Relaxed structures: amorphous Ge31Te48Se21

A learned potential made each cell by melting and quenching, and DFT then relaxed it at 0 K.

A cell of the glass, with its volume free (31 Ge, 21 Se and 48 Te atoms), relaxed in r2SCAN+rVV10:
100
Lattice="14.83 0 0 0 14.83 0 0 0 14.83" pbc="T T T"
Te 0.335 13.186 0.095
Te 13.326 5.673 0.224
Ge 4.176 10.092 0.208
Se 7.846 14.793 0.396
Te 10.319 3.16 1.097
Te 12.63 9.815 1.113
Se 4.457 13.857 1.149
Ge 2.289 14.751 1.149
Te 9.869 9.808 1.254
Te 11.891 0.127 1.374
Se 2.127 10.28 1.408
Te 10.039 5.907 1.694
Te 6.192 9.927 1.941
Te 7.331 6.124 2.11
Se 3.193 3.266 2.472
Se 1.465 6.51 2.466
Te 3.928 7.225 2.698
Te 13.822 3.373 2.865
Te 7.119 12.329 2.979
Te 13.24 11.66 3.334
Te 6.695 3.693 3.414
Se 1.425 14.827 3.377
Ge 9.118 2.797 3.505
Ge 1.324 4.354 3.526
Ge 4.74 13.351 3.489
Ge 11.018 14.498 3.828
Se 8.793 0.538 4.109
Ge 2.943 1.674 4.238
Ge 2.835 11.826 4.238
Te 10.712 11.955 4.245
Te 10.719 8.357 4.592
Te 0.696 9.378 4.663
Te 5.254 0.71 4.94
Ge 3.182 8.499 4.911
Te 7.981 8.444 4.953
Te 10.544 4.108 5.333
Ge 13.07 3.084 5.417
Se 4.479 10.361 5.476
Te 12.695 0.444 5.643
Te 1.788 3.32 5.935
Te 14.385 6.36 6.151
Se 3.573 6.615 6.303
Te 1.973 13.156 6.527
Te 8.675 10.662 6.888
Ge 0.723 10.797 6.906
Ge 9.676 2.11 7.186
Ge 10.101 8.224 7.245
Te 13.183 11.753 7.468
Ge 1.612 6.941 7.61
Ge 13.897 4.183 7.791
Te 6.747 1.085 8.196
Se 6.016 8.145 8.223
Te 4.201 12.457 8.348
Se 12.136 5.769 8.631
Te 8.491 4.2 8.723
Te 12.444 9.378 8.652
Se 5.063 4.892 8.789
Te 1.679 9.265 8.829
Te 2.521 1.541 8.907
Te 9.923 12.682 8.909
Te 11.711 1.856 8.976
Ge 7.401 9.85 9.062
Ge 4.686 0.042 9.394
Se 1.363 5.462 9.539
Ge 3.2 3.931 9.826
Ge 10.87 4.159 9.778
Ge 5.371 6.918 10.169
Ge 10.712 10.648 10.24
Se 6.037 11.394 10.255
Ge 7.373 2.322 10.448
Se 9.09 8.892 10.459
Te 1.185 12.509 10.697
Se 13.816 13.761 11.125
Ge 7.799 13.092 11.157
Te 14.356 3.624 11.578
Te 3.459 8.035 11.585
Te 7.319 6.24 11.735
Te 5.631 0.105 11.835
Te 14.14 7.816 11.784
Ge 6.124 3.912 11.987
Ge 9.261 2.037 12.082
Se 3.729 4.029 12.137
Te 10.627 14.658 12.201
Te 10.464 4.329 12.341
Te 2.44 0.514 12.519
Te 11.828 10.953 12.587
Ge 14.735 0.196 12.944
Se 7.673 11.365 13.025
Ge 1.585 11.566 13.136
Ge 0.529 5.653 13.155
Se 3.964 11.641 13.212
Te 11.998 7.644 13.562
Te 13.456 2.278 13.818
Te 0.811 9.239 14.078
Ge 9.724 11.485 14.102
Te 4.448 7.611 14.157
Ge 8.256 2.093 14.314
Se 6.232 3.275 14.325
Se 2.453 1.901 14.66
Ge 9.997 13.912 14.652

A cell of the glass, with its volume free (31 Ge, 21 Se and 48 Te atoms), relaxed in r2SCAN+rVV10:
100
Lattice="14.8792 0 0 0 14.8792 0 0 0 14.8792" pbc="T T T"
Ge 0.552 3.272 0.037
Te 3.092 3.646 0.236
Te 1.488 13.52 0.169
Te 13.551 5.137 0.344
Te 4.312 7.623 0.258
Ge 12.361 0.83 0.777
Se 11.977 13.343 0.847
Se 1.03 7.935 0.967
Te 10.133 5.491 1.079
Ge 6.942 0.234 1.203
Ge 5.576 11.749 1.465
Te 14.858 1.266 1.569
Ge 8.084 6.83 1.747
Ge 1.5 10.118 1.775
Ge 14.304 6.787 2.298
Se 14.528 11.443 2.424
Se 5.413 1.516 2.493
Te 10.558 1.6 2.519
Se 3.684 12.955 2.636
Se 12.353 8.146 2.708
Te 7.789 13.033 2.658
Ge 4.977 7.401 2.767
Te 8.803 8.991 2.986
Se 6.515 5.628 3.098
Te 6.104 9.76 3.504
Te 12.46 3.896 3.667
Ge 13.409 9.934 3.909
Te 2.99 10.116 3.966
Ge 4.667 14.682 3.97
Te 14.845 5.468 4.435
Te 2.953 7.359 4.391
Te 11.511 11.578 4.587
Te 3.375 3.549 4.95
Te 14.257 0.172 5.152
Te 6.655 13.544 5.198
Se 7.176 2.669 5.511
Te 9.456 5.753 5.576
Se 10.038 14.855 5.568
Te 2.99 0.85 5.671
Ge 12.914 2.363 5.713
Te 14.723 9.088 6.007
Ge 13.166 12.892 6.148
Ge 5.376 3.924 6.568
Se 5.572 6.329 6.646
Te 2.622 12.599 6.622
Ge 8.976 3.416 6.835
Ge 10.86 1.783 6.874
Ge 0.273 11.525 6.865
Te 11.512 6.862 7.098
Se 8.779 11.453 7.151
Te 14.391 3.494 7.554
Ge 7.706 6.275 7.646
Ge 9.688 13.616 7.572
Te 5.581 9.676 7.73
Te 12.055 13.099 8.516
Te 5.861 14.026 8.487
Ge 12.549 5.03 8.634
Se 2.143 8.152 8.746
Ge 6.979 11.68 8.688
Se 8.202 4.295 8.884
Te 2.561 4.474 8.887
Te 4.857 2.95 8.957
Te 8.387 0.186 9.332
Te 8.067 8.218 9.345
Te 11.687 1.226 9.362
Ge 2.559 12.907 9.397
Te 0.113 11.615 9.479
Te 1.594 0.58 9.681
Te 13.689 7.183 9.694
Ge 4.2 8.65 9.77
Se 11.284 10.151 10.118
Te 11.29 3.79 10.531
Ge 1.15 9.195 10.806
Se 5.249 6.748 10.855
Se 7.488 11.468 11.006
Ge 3.236 5.482 11.211
Ge 11.637 8.073 11.177
Te 9.44 6.761 11.308
Te 3.686 1.028 11.523
Te 3.556 10.312 11.601
Ge 9.8 11.239 11.661
Se 10.748 13.417 12.015
Te 0.284 2.996 12.295
Ge 14.278 5.846 12.43
Ge 2.915 3.356 12.509
Se 1.697 6.84 12.471
Te 6.833 1.26 12.634
Te 0.046 13.781 12.711
Te 13.908 10.577 13.2
Te 12.046 1.906 13.362
Se 6.854 5.057 13.501
Ge 12.571 12.799 13.492
Te 12.559 8.2 13.626
Ge 9.193 4.271 13.745
Se 9.517 10.27 13.83
Te 7.03 9.648 13.858
Te 6.184 13.751 13.954
Ge 6.818 7.167 14.575
Te 8.891 1.564 14.787
Se 2.587 11.108 14.778

A cell of the glass, with its volume free (31 Ge, 21 Se and 48 Te atoms), relaxed in r2SCAN+rVV10:
100
Lattice="14.9793 0 0 0 14.9793 0 0 0 14.9793" pbc="T T T"
Ge 4.223 2.718 0.189
Te 6.377 13.455 0.212
Ge 12.82 4.955 0.413
Te 7.055 8.27 0.393
Te 3.092 12.699 0.941
Te 14.753 6.585 1.069
Te 0.781 2.202 1.264
Se 14.436 10.25 1.297
Ge 8.452 14.6 1.303
Ge 0.585 12.355 1.404
Te 4.028 7.837 2.045
Se 12.208 0.063 2.147
Te 9.046 5.35 2.546
Te 11.183 8.996 2.495
Te 9.021 12.36 2.642
Te 3.525 2.41 2.732
Ge 13.015 7.178 2.945
Te 11.857 4.67 3.004
Ge 11.893 12.824 3.059
Ge 14.664 3.612 3.258
Te 3.899 11.521 3.316
Te 8.423 1.248 3.367
Se 0.095 13.305 3.53
Ge 2.377 9.15 3.637
Ge 9.397 7.56 3.808
Se 7.247 8.564 3.912
Te 4.941 0.297 3.961
Ge 11.696 1.19 4.25
Se 1.512 4.796 4.413
Ge 8.857 14 4.707
Te 14.514 1.355 4.787
Ge 2.049 12.722 4.812
Te 6.344 4.639 4.891
Se 14.089 7.958 4.924
Ge 6.047 7.19 5.498
Te 3.865 8.578 5.827
Te 11.249 13.834 5.752
Ge 0.052 5.964 5.857
Te 3.162 14.812 5.974
Te 10.599 7.558 6.09
Se 1.227 11.013 6.283
Te 6.871 13.309 6.304
Te 8.152 10.855 6.406
Se 13.103 4.738 6.544
Ge 14.204 2.672 6.946
Te 4.605 3.83 6.865
Te 8.109 1.282 7.303
Te 9.796 3.539 7.358
Ge 9.062 6.201 7.669
Se 1.146 6.779 7.805
Se 1.352 2.809 7.973
Te 6.702 7.21 8.049
Se 0.866 14.087 8.214
Se 12.771 1.37 8.327
Ge 2.102 11.996 8.282
Te 4.664 11.957 8.438
Ge 6.182 2.591 8.591
Te 12.83 10.076 8.613
Te 8.674 10.135 9.075
Ge 1.016 4.821 9.154
Te 10.783 11.782 9.649
Te 4.494 0.96 9.684
Te 10.532 6.401 9.8
Ge 9.876 3.89 10.01
Ge 5.16 9.726 9.977
Ge 13.354 2.43 10.363
Se 13.937 4.738 10.385
Ge 1.504 11.07 10.445
Ge 0.47 14.2 10.573
Te 7.395 3.67 10.707
Te 3.082 5.039 10.669
Ge 14.063 10.939 10.704
Te 2.67 8.844 10.826
Te 6.536 14.602 11.042
Se 13.348 13.189 11.113
Se 11.2 2.441 11.438
Se 0.213 1.398 11.522
Se 2.207 13.018 11.69
Te 5.852 6.897 11.853
Se 8.962 12.946 11.96
Te 9.635 9.158 12.07
Te 5.623 11.092 12.4
Se 13.666 9.681 12.696
Te 1.461 4.529 12.919
Ge 8.076 7.382 13.129
Ge 10.996 13.74 13.175
Ge 5.848 0.375 13.467
Te 3.291 0.916 13.534
Te 9.302 5.092 13.45
Ge 8.292 11.108 13.516
Ge 5.221 8.783 13.578
Te 11.579 6.609 13.872
Ge 13.376 11.318 14.399
Te 9.827 0.827 14.489
Te 13.498 2.711 14.455
Se 14.573 13.388 14.479
Te 2.842 8.583 14.617
Te 6.802 2.493 14.712
Te 3.321 5.161 14.801
Se 11.105 11.833 14.874

A cell of the glass, with its volume free (31 Ge, 21 Se and 48 Te atoms), relaxed in r2SCAN+rVV10:
100
Lattice="14.8932 0 0 0 14.8932 0 0 0 14.8932" pbc="T T T"
Te 6.58 1.208 0.534
Ge 3.414 11.069 0.455
Te 1.267 12.604 0.843
Se 10.202 14.699 0.85
Te 7.685 6.494 0.927
Se 2.936 8.798 0.964
Te 9.97 4.718 1.101
Te 6.877 9.478 1.356
Te 14.843 2.762 1.514
Te 3.208 14.565 1.464
Te 4.1 4.111 1.71
Se 12.182 7.821 1.681
Te 5.269 11.777 2.123
Se 1.031 6.301 2.814
Ge 8.727 14.295 2.826
Ge 14.043 4.784 3.042
Ge 11.526 6.052 3.304
Te 0.347 10.193 3.401
Te 12.518 10.949 3.446
Ge 7.532 5.994 3.492
Te 5.122 2.285 3.56
Te 8.128 3.495 3.702
Te 9.336 11.794 3.818
Te 2.71 0.735 3.958
Ge 7.375 9.741 3.994
Te 11.831 2.417 4.054
Ge 10.697 0.004 4.374
Te 9.231 7.704 4.501
Ge 0.4 7.831 4.514
Te 5.246 6.534 4.632
Te 13.078 13.405 4.645
Te 3.104 11.655 5.217
Te 14.86 3.347 5.295
Te 2.654 4.037 5.544
Se 6.396 13.738 5.539
Se 13.208 7.168 5.552
Te 10.326 3.844 5.906
Se 2.173 8.153 6.076
Ge 8.504 12.614 6.407
Te 9.892 0.054 6.761
Ge 5.159 12.188 6.768
Ge 13.891 5.237 6.888
Te 1.003 0.008 7.014
Ge 6.044 5.64 6.98
Te 10.982 10.586 7.022
Te 6.484 2.985 7.082
Ge 1.529 12.367 7.087
Ge 2.396 6.04 7.158
Te 6.456 9.898 7.196
Ge 12.77 12.45 7.16
Se 14.56 10.912 7.32
Te 8.328 6.76 7.749
Se 12.098 4.169 7.922
Se 4.338 6.303 8.54
Se 0.538 5.74 8.624
Se 12.597 14.044 8.924
Se 4.778 13.111 8.963
Ge 2.629 12.15 9.222
Te 3.425 2.429 9.348
Te 11.378 7.438 9.31
Ge 0.001 14.656 9.413
Ge 7.394 2.732 9.52
Ge 10.689 9.921 9.546
Se 8.433 0.562 9.639
Te 2.797 9.547 9.552
Ge 6.76 9.695 9.813
Te 9.306 4.355 10.249
Te 7.358 7.174 10.314
Te 14.374 2.024 10.592
Te 8.746 11.021 10.928
Se 1.312 13.25 10.867
Ge 5.424 2.452 10.996
Te 12.82 10.448 11.087
Ge 4.736 9.863 11.295
Ge 1.877 2.774 11.397
Se 5.211 0.188 11.736
Se 1.637 5.168 11.657
Ge 12.206 7.731 11.848
Ge 9.025 0.733 11.934
Te 10.983 13.684 12.01
Te 1.009 9.287 12.259
Se 4.831 7.831 12.531
Te 9.507 3.139 12.716
Se 5.339 4.059 12.74
Te 4.023 11.86 12.871
Se 10.107 7.813 13.104
Te 13.17 5.374 13.238
Ge 7.028 14.859 13.214
Te 13.425 13.81 13.501
Ge 12.821 11.26 13.649
Te 2.251 1.565 13.685
Ge 2.73 7.906 13.655
Te 7.266 12.333 13.746
Te 1.97 5.476 14.201
Ge 9.753 12.906 14.292
Ge 4.548 2.642 14.494
Te 12.716 2.95 14.68
Ge 11.34 6.581 14.713
Te 14.568 9.699 14.766
Se 10.826 10.877 14.862

A cell of the glass, with its volume free (31 Ge, 21 Se and 48 Te atoms), relaxed in r2SCAN+rVV10:
100
Lattice="15.0757 0 0 0 15.0757 0 0 0 15.0757" pbc="T T T"
Ge 8.371 11.151 0.036
Se 13.006 7.457 0.116
Te 11.015 11.08 0.18
Te 14.623 12.712 0.322
Te 9.583 1.283 0.592
Te 5.311 8.599 0.779
Te 1.786 5.69 1.161
Te 10.676 4.305 1.514
Ge 12.055 6.491 2.074
Te 7.249 10.115 2.119
Te 1.032 10.057 2.334
Te 7.065 3.339 2.537
Te 13.868 1.221 2.682
Ge 14.249 13.699 2.666
Ge 1.851 7.642 2.918
Te 13.808 4.884 3.137
Te 11.463 8.633 3.416
Te 4.559 3.791 3.634
Se 12.326 12.612 3.593
Se 4.434 11.784 3.775
Te 10.691 1.344 3.875
Te 6.272 14.766 3.902
Se 1.15 13.784 3.982
Ge 2.07 11.602 4.187
Ge 8.076 1.501 4.33
Te 4.065 7.804 4.296
Ge 8.922 4.513 4.351
Ge 0.278 6.493 4.422
Se 7.914 6.755 4.387
Ge 10.031 7.406 5.188
Te 8.874 11.595 5.216
Se 1.615 4.806 5.495
Ge 12.429 13.477 5.806
Te 14.276 8.288 5.949
Ge 7.23 13.503 5.943
Se 11.092 5.374 5.973
Te 13.065 0.916 6.121
Ge 5.232 3.408 6.121
Ge 4.544 11.279 6.109
Se 7.611 3.039 6.282
Ge 2.953 6.602 6.352
Te 6.001 9.135 6.508
Se 2.218 11.102 6.523
Te 3.575 1.476 6.614
Se 13.866 11.969 6.929
Ge 10.248 13.04 6.915
Se 8.727 14.883 7.173
Te 10.246 8.901 7.321
Se 5.435 13.039 7.429
Se 0.167 0.374 7.624
Te 5.072 5.657 7.668
Te 1.183 7.833 7.88
Ge 10.867 6.47 8.129
Ge 14.337 13.53 8.661
Te 7.332 9.788 8.871
Ge 3.525 1.935 9.168
Te 12.262 3.356 9.316
Te 1.78 3.883 9.296
Te 10.545 12.088 9.329
Te 13.094 5.951 9.356
Te 8.853 5.773 9.654
Se 5.797 2.418 9.881
Te 12.097 14.274 9.855
Te 5.049 10.841 10.057
Te 14.482 10.043 10.26
Te 0.93 12.302 10.274
Ge 4.41 5.232 10.541
Se 3.192 0.02 10.57
Te 2.767 7.497 10.587
Ge 10.219 3.895 10.874
Se 6.958 13.918 11.062
Te 9.089 1.563 11.182
Ge 5.384 0.587 11.365
Te 14.534 1.296 11.746
Ge 0.911 3.466 11.736
Ge 4.744 8.89 11.74
Te 11.207 8.704 11.826
Te 6.299 6.857 11.879
Te 12.754 10.939 12.317
Te 14.76 5.573 12.708
Te 7.583 10.381 12.723
Se 11.337 4.784 12.791
Ge 1.82 6.991 12.969
Ge 6.375 12.644 13.03
Se 2.592 2.883 13.261
Ge 8.107 1.976 13.594
Te 3.822 12.429 13.58
Ge 1.328 0.75 13.692
Se 7.549 4.308 13.812
Ge 13.345 14.466 13.792
Te 5.603 1.161 13.884
Te 1.29 9.367 13.856
Ge 3.879 9.824 13.901
Ge 9.637 5.232 14.379
Te 3.863 6.117 14.402
Ge 11.027 8.563 14.414
Te 10.74 14.205 14.36
Se 8.983 7.457 14.917
Te 14.045 1.709 14.987
Se 7.433 13.364 15.038

A cell of the glass, with its volume free (31 Ge, 21 Se and 48 Te atoms), relaxed in r2SCAN+rVV10:
100
Lattice="14.922 0 0 0 14.922 0 0 0 14.922" pbc="T T T"
Se 12.554 1.623 0.297
Te 4.086 8.908 0.288
Te 1.772 1.291 0.542
Ge 13.606 10.674 0.725
Te 9.503 11.797 1.178
Te 11.174 9.612 1.415
Se 6.673 14.007 1.408
Ge 14.529 2.316 1.483
Se 14.83 4.664 1.536
Ge 8.125 1.016 1.614
Se 11.007 5.609 1.59
Se 2.79 12.885 1.637
Se 13.731 12.885 1.589
Te 4.475 2.596 1.809
Se 0.546 9.701 1.833
Ge 4.713 11.387 1.762
Te 7.671 7.666 2.28
Te 7.127 3.334 2.388
Ge 5.155 8.143 2.59
Ge 0.815 11.984 2.598
Ge 12.984 5.256 2.916
Te 10.157 0.193 3.064
Se 4.159 6.073 3.263
Te 14.082 1.281 3.821
Ge 1.558 6.493 3.84
Ge 9.834 12.259 3.974
Te 4.27 10.018 4.083
Te 13.43 7.39 4.297
Ge 3.661 2.819 4.365
Te 12.226 3.267 4.472
Se 3.455 0.405 4.584
Te 7.217 12.632 4.787
Ge 6.83 0.464 4.913
Te 9.404 5.393 4.942
Ge 7.863 7.598 5
Te 0.581 12.336 5.141
Te 1.549 4.153 5.249
Ge 5.623 5.981 5.303
Te 10.007 9.604 5.358
Te 13.152 10.8 5.37
Te 9.371 1.194 5.504
Se 5.524 3.51 5.712
Te 2 8.309 6.039
Ge 11.27 12.511 6.378
Te 13.745 5.575 6.636
Ge 3.556 0.047 6.928
Te 3.742 12.344 6.933
Ge 8.656 12.614 7.121
Te 4.143 7.081 7.267
Te 12.408 14.789 7.268
Te 8.478 4.686 7.413
Te 6.076 0.83 7.588
Te 8.308 9.982 7.576
Te 1.489 1.381 7.999
Te 0.147 7.613 8.033
Te 13.728 3.172 8.69
Te 11.149 11.352 8.929
Te 0.438 12.032 8.893
Te 10.227 6.021 9.092
Ge 13.003 13.122 9.126
Te 7.106 13.588 9.233
Ge 4.729 12.4 9.289
Ge 1.44 14.271 9.643
Te 4.87 9.916 10.066
Se 2.184 4.706 10.157
Ge 14.788 4.508 10.566
Se 13.422 6.479 10.608
Se 3.629 14.095 10.554
Te 7.669 3.448 10.834
Se 5.114 6.624 10.824
Te 8.711 7.585 10.821
Se 11.682 1.447 11.287
Se 13.216 9.848 11.426
Te 8.344 11.486 11.398
Ge 12.777 14.245 11.372
Te 1.936 8.514 11.79
Ge 7.089 5.76 11.948
Ge 3.03 6.114 11.905
Te 0.405 14.775 12.129
Ge 14.387 7.936 12.207
Ge 6.078 10.657 12.278
Te 10.863 4.664 12.673
Se 14.709 3.692 12.854
Se 8.495 13.77 12.871
Se 0.883 12.431 12.983
Te 5.125 1.21 13.052
Ge 2.303 2.642 13.114
Ge 12.519 2.734 13.122
Ge 13.666 11.294 13.241
Ge 7.181 2.807 13.287
Te 11.699 12.964 13.351
Se 4.787 12.297 13.452
Te 10.226 8.576 13.806
Ge 6.36 14.005 13.949
Te 6.629 8.82 14.049
Te 9.19 1.37 14.164
Te 3.046 4.979 14.214
Ge 11.68 6.443 14.373
Se 13.947 7.278 14.463
Te 7.13 5.087 14.555
